Relaxed structures from a DFT study of the reaction dmap* → CH3N(CH3)CH2C(CH3)O* + H* on Ni/Si-terminated NiSi(111) precovered with 10.4 O per nm²

They can include metastable forms and reference structures, such as a clean host or a free molecule. Learned potentials proposed many of the starting structures, and made any amorphous part.

A slab (Ni42O12Si48), relaxed in rev-vdW-DF2 with the first 51 atoms held:
102
Lattice="12.2077 0 0 -3.6401 9.4845 0 0 0 25" pbc="T T F"
Si 10.925 0.632 6
Si 5.643 3.794 6
Si 0.36 6.955 6
Ni 10.224 2.833 6.214
Ni 4.942 5.995 6.214
Ni -0.341 9.156 6.214
Si 5.426 0.475 6.349
Si 0.144 3.637 6.349
Si 7.069 6.798 6.349
Si 1.746 1.488 6.425
Si 8.671 4.65 6.425
Si 3.389 7.811 6.425
Ni 3.874 2.291 6.56
Ni -1.409 5.453 6.56
Ni 5.516 8.614 6.56
Si 8.455 1.331 6.774
Si 3.172 4.492 6.774
Si -2.11 7.654 6.774
Ni 6.365 2.25 7.511
Ni 1.083 5.412 7.511
Ni 8.008 8.573 7.511
Ni -0.119 1.743 7.78
Ni 6.806 4.905 7.78
Ni 1.523 8.066 7.78
Si 9.998 2.662 8.517
Si 4.716 5.824 8.517
Si -0.567 8.985 8.517
Ni 2.372 1.702 8.731
Ni 9.297 4.863 8.731
Ni 4.015 8.025 8.731
Si 6.102 0.357 8.942
Si 4.499 2.505 8.866
Si 0.82 3.518 8.942
Si -0.783 5.667 8.866
Si 7.745 6.68 8.942
Si 6.142 8.828 8.866
Ni 8.229 1.16 9.077
Ni 2.947 4.321 9.077
Ni -2.336 7.483 9.077
Si 0.603 0.2 9.291
Si 7.528 3.361 9.291
Si 2.246 6.522 9.291
Ni 10.721 1.119 10.028
Ni 5.438 4.28 10.028
Ni 0.156 7.441 10.028
Ni 4.236 0.612 10.296
Ni -1.046 3.773 10.296
Ni 5.879 6.934 10.296
Si 2.147 1.531 11.033
Si 9.072 4.692 11.033
Si 3.789 7.854 11.033
Ni 1.422 3.719 11.22
Ni 8.365 6.887 11.26
Si -0.101 5.537 11.394
Si -1.723 7.703 11.412
Si 6.931 8.707 11.425
Ni 0.439 0.015 11.527
Si 8.881 1.386 11.506
Si 5.185 2.262 11.513
Ni 7.34 3.153 11.536
Si 3.547 4.508 11.461
Ni 2.047 6.329 11.549
Ni 6.692 0.536 11.565
Si -0.339 2.198 11.846
Si 6.656 5.423 11.796
Si 1.278 8.53 11.804
Ni 9.849 3.179 12.464
Ni 4.466 6.316 12.496
Ni 5.052 8.871 12.562
Ni -0.798 9.425 12.577
Ni 3.237 2.562 12.759
Ni -1.936 5.811 12.78
Ni 5.356 4.02 12.916
Ni 6.704 7.087 13.351
Si 1.348 3.522 13.589
Ni 0.57 5.704 13.591
Ni 7.276 9.461 13.594
Si 7.326 3.349 13.766
Si -0.901 7.454 13.88
Si 6.741 0.571 13.971
Si 2.696 6.287 14.002
Ni 1.226 8.08 13.973
Ni -0.449 2.159 14.074
Si -1.055 4.223 14.105
Si 8.583 5.986 14.284
O 7.386 1.954 14.596
O 8.231 4.374 14.627
Si 1.744 0.117 14.681
O 5.212 0.529 14.692
Si 3.969 1.737 14.738
O 0.171 0.531 14.798
Si 5.602 8.655 14.806
O 3.972 8.944 14.889
Si 4.782 4.46 15.061
O 3.406 5.41 15.213
O -1.714 8.034 15.216
O 2.744 1.036 15.606
O 4.511 2.965 15.715
Si 6.676 6.598 15.661
O 8.302 6.534 15.875
O 5.856 5.248 16.055
O 5.965 7.962 16.273
